Relaxed structures: amorphous Si39As15Se46

A learned potential made each cell by melting and quenching, and DFT then relaxed it at 0 K.

A cell of the glass, with its volume free (As14Se45Si38), relaxed in r2SCAN+rVV10:
97
Lattice="13.8336 0 0 0 13.8336 0 0 0 13.8336" pbc="T T T"
As 5.7 10.873 0.068
Se 11.314 3.006 0.33
Se 4.175 5.502 0.326
Si 1.648 10.508 0.322
As 8.559 13.756 0.265
Si 4.263 12.761 0.536
Si 6.708 1.453 0.718
As 8.138 5.1 0.652
Si 7.913 11.466 0.723
Se 0.991 1.394 1.014
Si 12.983 4.472 1.307
Se 13.783 9.397 1.286
Se 10.62 7.643 1.549
Se 4.976 0.59 1.931
Si 7.71 3.155 1.953
Se 2.874 11.695 2.097
Si 9.979 2.676 2.294
Si 4.902 6.389 2.327
Si 4.932 10.34 2.302
Si 11.643 5.917 2.635
Si 7.248 6.227 2.58
Si 0.149 2.745 2.669
Si 8.297 10.328 2.733
Si 3.772 8.39 2.944
Si 1.413 8.596 2.889
Si 8.813 8.006 3.001
Se 10.704 0.701 3.126
Se 1.165 6.351 3.212
Se 10.284 11.203 3.418
As 10.125 4.537 3.737
Se 6.421 10.962 3.946
As 7.094 4.279 4.025
Si 12.476 1.756 4.128
Se 1.8 3.078 4.246
As 4.652 4.918 4.212
Si 13.017 6.59 4.395
Se 0.956 9.936 4.711
Se 9.356 8.053 5.243
Si 10.845 9.855 5.198
Si 11.592 3.571 5.283
Si 3.942 8.103 5.317
Si 12.919 8.757 5.35
Se 3.114 13.467 5.256
Se 13.421 0.124 5.393
Se 5.77 6.696 5.444
Si 1.558 1.267 5.734
Se 8.937 1.155 6.074
Se 12.938 5.159 6.19
Se 5.355 2.347 6.31
Se 2.219 7.006 6.367
Se 4.393 9.982 6.525
Si 10.029 3.002 6.886
Se 10.821 11.357 6.921
Si 4.441 0.352 6.959
Se 8.627 4.785 7.244
Si 7.088 1.306 7.373
Se 6.318 12.973 7.439
Se 0.706 11.646 7.48
Se 12.765 8.307 7.579
As 1.489 1.797 8.149
Si 12.721 10.579 8.061
Se 6.964 7.895 8.332
Si 3.211 7.085 8.447
Si 4.839 8.817 8.442
Se 4.135 5.003 8.605
Se 3.287 0.376 8.888
Se 10.853 2.671 8.976
Si 2.184 3.898 9.203
Si 8.831 3.723 9.257
Se 7.193 2.13 9.504
As 0.149 4.982 9.468
Se 8.697 10.532 9.696
Se 1.729 7.665 10.102
Se 4.619 10.394 10.075
Se 9.921 7.062 10.232
Si 8.071 8.407 10.274
As 1.041 11.517 10.419
As 12.651 10.408 10.52
Si 2.566 9.69 10.859
As 11.631 12.642 10.99
As 6.494 5.717 11.109
As 8.938 5.076 11.216
Se 13.078 2.074 11.426
Se 2.692 3.2 11.368
Si 0.555 3.989 11.496
Si 9.498 11.657 11.527
Se 7.935 13.317 11.811
Se 6.813 7.902 12.122
Se 6.05 2.493 12.629
Se 3.001 13.449 12.591
Si 0.995 12.189 12.7
Se 2.957 9.037 13.079
Si 6.159 4.725 13.275
Se 0.201 5.41 13.35
Se 9.49 10.302 13.359
As 12.516 12.748 13.353
Si 12.978 1.247 13.502

A cell of the glass, with its volume free (As16Se47Si40), relaxed in r2SCAN+rVV10:
103
Lattice="14.11 0 0 0 14.11 0 0 0 14.11" pbc="T T T"
Si 5.934 8.814 0.091
Se 7.162 3.811 0.197
Se 6.014 0.126 0.489
Se 11.777 0.913 0.674
As 13.265 7.594 0.722
As 7.147 10.674 1.007
Si 1.955 1.925 1.236
Se 2.074 13.749 1.278
Se 3.89 3.154 1.429
Si 12.627 5.385 1.444
Si 11.593 9.136 1.368
Si 9.86 0.068 1.708
Si 2.919 7.457 1.926
As 5.321 7.687 2.115
Se 12.432 11.104 2.228
Se 1.651 9.325 2.387
As 10.748 4.837 2.665
Se 9.982 8.163 2.662
Si 8.807 10.113 2.666
Si 10.367 11.96 2.793
Si 5.888 9.905 2.874
Se 0.764 2.48 3.096
Si 0.057 4.682 3.082
Se 4.291 11.458 3.169
Si 9.298 1.502 3.533
Se 7.62 3.075 3.563
As 2.182 5.941 3.675
Se 12.428 0.187 4.193
Se 4.78 0.715 4.193
Si 1.384 8.095 4.28
Se 7.472 9.903 4.539
As 12.169 4.419 4.61
Se 13.208 7.78 4.571
Si 11.283 2.126 4.702
Se 8.426 13.82 4.711
Si 10.617 13.008 4.897
Se 1.711 12.813 4.959
Si 6.11 2.359 5.114
Si 3.286 11.173 5.203
Se 4.933 4.303 5.295
Si 3.487 13.958 5.902
Se 2.672 9.089 5.96
Se 13.002 10.787 6.358
As 2.209 1.685 6.738
Si 12.759 8.552 6.655
Se 10.491 1.823 6.896
Se 10.556 7.949 6.901
Se 4.486 12.147 6.939
Se 6.972 1.721 7.138
Si 3.796 3.41 7.058
Si 10.822 13.69 7.159
Se 2.48 5.119 7.734
Se 0.204 7.477 7.938
Se 13.27 3.592 8.07
As 7.825 10.423 8.067
Se 12.795 13.719 8.335
Si 5.555 2.922 8.475
Si 12.914 11.463 8.532
Si 9.793 9.136 8.703
As 9.402 12.271 8.767
Se 5.801 7.009 8.98
Si 1.185 3.756 9.071
Se 2.12 1.635 9.177
As 0.851 10.794 9.459
Si 6.116 4.85 9.678
As 11.659 3.921 9.804
As 11.058 10.804 9.849
As 9.572 1.353 9.852
Si 0.422 8.512 10.009
Se 6.629 10.308 10.189
Se 6.21 13.58 10.242
Si 5.946 1.727 10.448
Se 8.278 4.735 10.382
Se 9.272 7.713 10.383
Se 2.624 8.001 10.542
Si 7.04 8.102 10.605
Si 8.479 13.544 10.614
As 12.51 7.478 10.807
As 11.685 1.741 11.086
Si 8.024 2.585 11.06
Se 1.134 4.727 11.116
Si 13.023 5.162 11.31
Se 4.543 4.664 11.375
Si 0.854 11.645 11.66
Se 2.613 13.11 11.791
As 4.258 2.313 11.955
Se 9.039 12.664 12.633
Se 13.339 12.931 12.639
Se 6.716 7.245 12.73
Si 2.628 8.685 12.72
Si 11.734 7.702 13.036
Se 10.235 5.952 13.211
Se 0.767 9.93 13.184
Se 4.338 10.141 13.213
Si 8.637 2.393 13.264
Si 10.992 2.493 13.276
Si 1.139 14.019 13.307
Se 0.823 2.166 13.356
Si 12.085 4.577 13.423
Se 10.722 9.694 13.412
Se 2.635 6.708 13.876
Si 5.441 2.312 14.039
Si 8.257 0.223 14.072

A cell of the glass, with its volume free (As14Se45Si38), relaxed in r2SCAN+rVV10:
97
Lattice="14.0961 0 0 0 14.0961 0 0 0 14.0961" pbc="T T T"
Se 5.12 1.566 0.192
Se 5.1 5.491 0.725
Si 12.82 10.546 0.718
Se 13.763 8.475 1.042
Se 11.508 13.44 0.981
Se 1.708 13.978 0.967
Si 7.155 2.358 1.05
As 1.97 3.78 1.103
Si 7.188 4.658 1.105
Si 8.676 9.439 1.222
Se 4.961 8.801 1.274
Se 7.411 12.945 1.335
Si 9.365 0.043 1.363
As 3.657 0.462 2.169
As 13.416 11.939 2.507
Se 11.061 6.215 2.731
Si 8.142 11.245 2.654
Se 8.233 7.816 2.846
Si 2.794 2.578 2.947
Se 1.562 10.994 2.929
Se 11.114 2.62 3.006
Si 0.434 9.073 3.144
Si 6.143 8.701 3.265
As 7.253 2.073 3.444
Si 9.472 1.083 3.456
As 7.649 4.544 3.469
As 0.352 5.524 3.587
As 2.005 7.38 3.596
Si 9.997 4.475 3.762
Se 4.183 4.127 3.934
Se 10.036 11.538 3.864
Se 6.326 10.826 4.021
Se 1.171 1.905 4.394
Si 12.561 6.722 4.405
As 12.716 9.087 4.728
Se 5.558 7.218 4.933
Si 9.717 13.429 5.155
Se 0.526 12.769 5.452
Si 1.039 5.316 5.836
Se 4.441 0.559 5.987
Si 3.115 4.221 5.99
Se 9.921 4.475 6.049
Si 1.729 7.528 5.982
Se 7.573 13.258 6.058
Si 2.672 1.962 6.179
Si 11.818 5.692 6.384
As 3.384 11.014 6.572
Si 3.977 7.491 6.653
Si 0.035 9.032 6.719
Se 11.079 12.849 6.9
Si 1.027 11.183 7.025
As 13.262 13.969 7.077
Se 13.52 4.369 7.167
Se 4.369 5.375 7.553
Si 3.893 13.094 7.614
Se 10.962 7.19 7.881
Si 4.292 9.366 8.039
Se 1.473 1.786 8.067
Si 7.7 13.585 8.293
Si 12.84 8.244 8.666
Se 6.476 9.609 8.691
Se 8.702 1.464 8.907
As 0.094 12.439 8.88
Si 2.051 13.837 8.908
As 5.577 13.046 9.306
Se 8.885 12.121 9.596
Se 4.892 1.161 10.029
Se 0.062 6.909 9.964
Se 3.287 9.168 10.097
Se 11.872 9.796 10.11
Si 9.295 0.03 10.603
Se 0.213 2.919 10.619
Si 5.498 8.986 10.693
Se 9.071 7.874 11.039
As 3.019 0.074 11.095
Se 5.778 6.776 11.234
Se 11.474 0.26 11.264
Se 11.305 4.579 11.315
Si 12.594 6.497 11.605
Si 1.977 2.132 11.819
Se 3.542 3.843 11.816
Si 11.158 8.41 11.887
Se 7.792 0.288 12.303
Se 6.122 10.458 12.337
Si 13.151 3.776 12.386
Si 7.56 7.197 12.634
Se 9.653 11.387 12.756
Se 13.464 11.583 12.773
Si 11.504 12.714 12.883
Se 13.953 5.712 13.286
Se 8.668 5.472 13.653
As 9.034 1.709 13.81
Si 1.151 1.909 14.047
Se 12.972 2.154 13.985
Si 4.013 3.648 14.034
Si 6.799 8.984 13.972
Si 10.725 9.72 13.961

A cell of the glass, with its volume free (As16Se47Si40), relaxed in r2SCAN+rVV10:
103
Lattice="14.2227 0 0 0 14.2227 0 0 0 14.2227" pbc="T T T"
Si 2.396 10.466 0.002
Se 6.637 1.865 0.376
Se 1.036 8.658 0.523
Se 10.513 10.175 0.889
Se 9.843 3.264 1.261
Se 5.895 11.036 1.347
Se 2.412 12.267 1.424
Se 13.066 12.379 1.646
Si 2.542 3.273 1.745
Se 4.365 4.67 1.802
Si 8.188 1.903 2.041
As 0.252 5.677 2.03
Si 5.367 2.664 2.109
Se 3.551 1.302 2.337
Se 8.606 13.856 2.351
Si 11.782 10.814 2.695
Si 4.03 11.288 2.713
Se 10.616 6.624 2.786
Si 11.303 3.266 3.041
Se 12.417 1.265 3.097
Si 12.498 5.28 3.121
Se 0.909 3.627 3.227
Se 2.991 9.271 3.237
Se 13.103 9.228 3.644
Se 6.962 2.811 3.747
Si 11.675 7.632 4.546
Si 9.365 13.737 4.482
Se 0.614 11.802 4.739
As 10.703 11.765 4.721
Si 11.029 1.077 4.875
As 0.892 6.893 4.938
Si 4.416 12.107 4.946
Se 10.182 3.173 5.073
Si 3.954 8.705 5.227
As 8.862 10.231 5.243
Se 4.758 6.63 5.279
As 12.932 5.829 5.492
Se 5.634 10.233 5.525
Se 5.656 13.965 5.534
As 2.68 5.243 5.635
Se 8.301 6.671 5.867
Se 2.144 0.792 5.968
Si 9.974 8.268 6.033
Si 2.306 12.709 6.008
Si 7.793 13.447 6.235
Se 12.287 0.471 6.669
Si 13.991 11.3 6.818
Si 11.883 12.451 6.829
Si 0.877 7.928 7.112
Se 2.804 9.201 7.158
Si 8.332 11.406 7.302
Se 13.217 9.267 7.402
Se 8.268 0.972 7.711
Si 2.466 4.971 8.001
Si 8.261 7.124 8.117
Si 1.545 1.049 8.155
As 1.69 11.77 8.175
Se 0.045 2.776 8.335
Se 10.288 8.221 8.29
As 10.287 11.818 8.611
Se 10.26 4.111 8.691
As 6.426 10.798 8.674
Si 1.105 6.554 8.977
Se 0.319 13.594 9.068
Si 6.725 8.479 9.2
As 4.401 5.177 9.294
Si 9.428 13.961 9.266
Se 3.415 1.264 9.411
Se 13.125 5.863 9.405
Si 8.678 5.434 9.73
Se 11.485 0.754 9.915
As 4.641 7.609 9.995
Si 0.703 3.15 10.511
As 7.017 3.881 10.502
Si 10.734 2.928 10.585
Si 2.548 4.671 10.794
Si 6.798 11.399 11.002
Si 8.384 0.33 11.304
As 1.804 6.908 11.296
Si 7.809 8.305 11.303
As 2.023 1.306 11.43
Se 9.57 6.772 11.398
Si 13.689 6.534 11.501
Se 6.32 13.621 11.487
Si 12.826 3.313 11.681
Se 12.73 8.613 11.685
Se 4.743 10.621 11.706
As 8.712 2.653 11.868
Si 5.867 7.211 12.028
Se 12.271 12.155 11.959
Se 8.52 10.355 12.114
Si 11.497 0.028 12.221
Se 1.362 11.152 12.316
As 3.386 3.099 12.49
Se 6.321 5.015 12.542
Se 12.587 5.173 12.997
Se 12.842 1.526 13.239
Si 13.999 9.737 13.201
Se 9.485 13.831 13.177
Si 4.687 9.95 13.927
Se 1.514 3.519 13.956
Se 4.989 7.695 14.102
Si 12.347 11.157 14.061

A cell of the glass, with its volume free (As14Se45Si38), relaxed in r2SCAN+rVV10:
97
Lattice="13.9312 0 0 0 13.9312 0 0 0 13.9312" pbc="T T T"
Se 1.86 6.175 0.105
As 3.056 10.73 0.159
Se 11.926 9.858 0.275
Se 0.389 2.836 0.427
Si 5.605 5.747 0.449
As 6.16 13.221 0.423
Si 12.111 3.463 0.485
As 12.463 5.836 0.581
Si 6.333 9.027 1.191
As 3.838 2.473 1.346
Se 7.321 6.963 1.321
Si 2.57 12.832 1.343
Si 9.72 1.15 1.625
As 4.014 8.963 1.631
Si 4.451 0.161 1.919
Se 5.666 4.013 1.878
As 10.965 6.889 2.244
Si 12.475 8.75 2.197
Se 10.996 2.897 2.398
Se 10.362 13.07 2.48
Se 0.778 8.729 2.59
Se 7.762 10.028 2.649
Si 6.798 12.076 2.557
Se 7.708 1.574 2.668
Se 1.649 5.173 3.175
Si 2.68 3.114 3.347
Si 1.114 12.731 3.325
Se 13.432 0.484 3.367
Si 8.341 13.476 3.468
As 4.818 12.506 3.602
Se 11.807 10.278 3.73
Si 0.165 10.528 3.955
Se 11.803 5.751 4.212
Si 1.155 1.691 4.423
Se 7.964 4.566 4.766
Se 2.422 13.767 4.977
Se 3.951 3.608 5.217
Si 1.97 4.814 5.45
Si 9.862 5.733 5.425
Se 9.192 7.921 5.436
Se 2.987 9.852 5.357
Se 5.452 7.462 5.585
Si 8.795 13.63 5.723
Se 10.261 11.93 5.975
Se 9.916 1.679 6.051
Se 0.388 3.14 6.059
Si 0.809 9.858 6.097
Si 8.094 2.973 6.469
Si 7.346 7.865 6.777
Si 3.603 8.213 6.792
Se 6.233 1.673 7.084
As 13.907 7.929 7.075
As 5.717 11.632 7.118
As 1.938 6.531 7.212
Se 0.671 11.912 7.233
Si 7.22 13.518 7.406
Se 10.712 5.127 7.472
Si 7.495 10.05 7.716
Si 9.443 11.32 8.03
Si 8.619 4.498 8.156
Se 12.033 0.126 8.261
Se 7.275 6.327 8.555
As 11.372 10.048 8.59
Si 12.861 11.937 8.644
Se 3.518 9.223 8.93
Se 8.547 13.109 9.247
Si 5.237 10.736 9.303
Se 7.077 9.558 9.932
As 8.485 3.271 10.189
Si 11.792 0.855 10.406
As 10.957 3.152 10.465
Se 2.987 5.884 10.565
Se 13.503 11.832 10.845
Se 0.002 1.532 10.907
Si 11.697 10.417 10.911
Se 4.542 12.238 10.912
Se 13.383 5.338 11.16
Se 9.8 6.942 11.233
As 4.637 7.346 11.489
Se 0.848 8.802 11.558
Si 8.465 5.126 11.689
Si 1.243 6.583 11.861
Se 9.908 11.446 11.926
Se 6.092 5.299 12.063
Si 10.871 13.475 12.181
Si 12.598 8.769 12.313
Si 11.826 6.576 12.36
Se 7.124 0.874 12.682
Si 10.514 2.878 12.793
Se 6.688 9.813 12.992
Si 5.085 11.463 13.036
Si 0.154 0.957 13.095
Se 2.04 13.659 13.11
Si 9.342 0.914 13.257
Se 8.999 4.372 13.734
Si 3.858 7.235 13.871
Se 12.377 13.632 13.922

A cell of the glass, with its volume free (As16Se47Si40), relaxed in r2SCAN+rVV10:
103
Lattice="14.1325 0 0 0 14.1325 0 0 0 14.1325" pbc="T T T"
Si 11.77 1.124 0.045
Se 1.547 4.073 0.461
Se 4.95 3.175 0.555
Si 3.585 5.16 0.689
Si 10.992 6.621 0.674
Si 12.442 8.503 0.852
Si 10.55 2.959 0.951
Se 0.568 8.244 1.01
Se 13.547 0.33 1.199
Se 11.999 4.717 1.447
Se 8.962 7.388 1.461
Se 4.107 8.583 1.595
Se 7.818 10.687 2.305
Se 3.927 11.945 2.541
Si 3.931 6.527 2.609
Se 9.954 13.827 2.561
Si 4.742 2.216 2.85
Se 9.129 3.193 2.778
Si 11.767 9.503 2.819
Si 12.202 13.556 2.838
Si 9.426 9.14 2.896
As 6.354 0.461 2.974
Se 6.098 5.87 3.087
Se 2.658 1.489 3.261
Si 0.719 7.995 3.323
As 13.101 11.401 3.305
Si 3.769 9.854 3.503
Se 0.652 4.648 3.832
Si 9.61 1.37 4.121
Si 5.311 12.803 4.146
Si 5.363 4.027 4.246
Se 12.671 7.857 4.18
Si 2.218 6.311 4.262
Si 6.875 11.022 4.381
As 1.681 9.774 4.626
As 13.076 0.281 4.838
Si 2.096 3.158 4.772
Si 7.439 1.208 4.974
Se 9.111 8.456 5.056
Se 5.365 9.422 5.079
Si 12.456 12.218 5.436
Se 12.004 3.83 5.615
Se 7.04 3.346 5.666
As 3.647 4.612 5.661
Si 11.35 1.625 5.787
Si 8.673 10.555 5.832
Se 10.234 12.278 6.046
Se 3.914 13.127 5.963
As 2.403 7.932 6.13
Se 1.2 1.958 6.51
Se 7.461 13.957 6.833
Si 13.792 3.546 7.041
As 0.14 7.391 7.044
Se 13.79 11.813 7.241
Si 5.307 13.761 7.673
Se 1.023 5.237 7.752
Se 10.873 8.309 7.84
Se 7.733 10.388 7.88
Si 11.522 1.125 8.188
Se 4.442 1.591 8.456
Se 7.615 6.726 8.554
Si 12.569 13.13 8.693
Si 8.859 8.644 8.865
Se 13.031 2.65 8.976
Se 4.368 5.421 9.088
Se 0.233 8.682 9.123
Se 4.563 9.028 9.255
As 5.618 12.179 9.486
Si 12.24 7.994 9.671
Si 5.738 7.127 9.787
Se 9.906 1.423 9.876
Se 11.151 11.763 9.859
As 12.694 5.688 10.079
Se 14.013 13.787 10.365
Si 5.435 1.306 10.508
As 7.149 13.792 10.593
As 10.342 5.132 10.675
As 3.419 12.39 10.66
Se 8.891 9.367 11.024
Si 4.398 4.424 11.116
Se 2.62 3 11.255
Se 6.355 3.233 11.291
Si 10.699 2.965 11.523
Si 4.149 8.811 11.503
Si 12.48 12.598 11.54
Si 10.998 8.627 11.568
Se 2.392 7.405 12.021
Si 4.272 14.1 12.044
As 6.028 7.492 12.184
Se 13.354 6.369 12.319
Se 12.71 2.401 12.473
Si 11.051 6.489 12.491
As 3.797 10.889 12.612
Se 13.785 11.081 12.636
Si 4.149 6.107 12.701
As 10.65 13.568 12.809
As 6.396 13.485 12.964
Se 6.16 11.109 13.062
Se 9.113 3.011 13.259
Si 11.905 9.976 13.25
Si 2.862 2.583 13.511
Se 2.609 0.355 13.675
Se 10.405 11.524 14.118
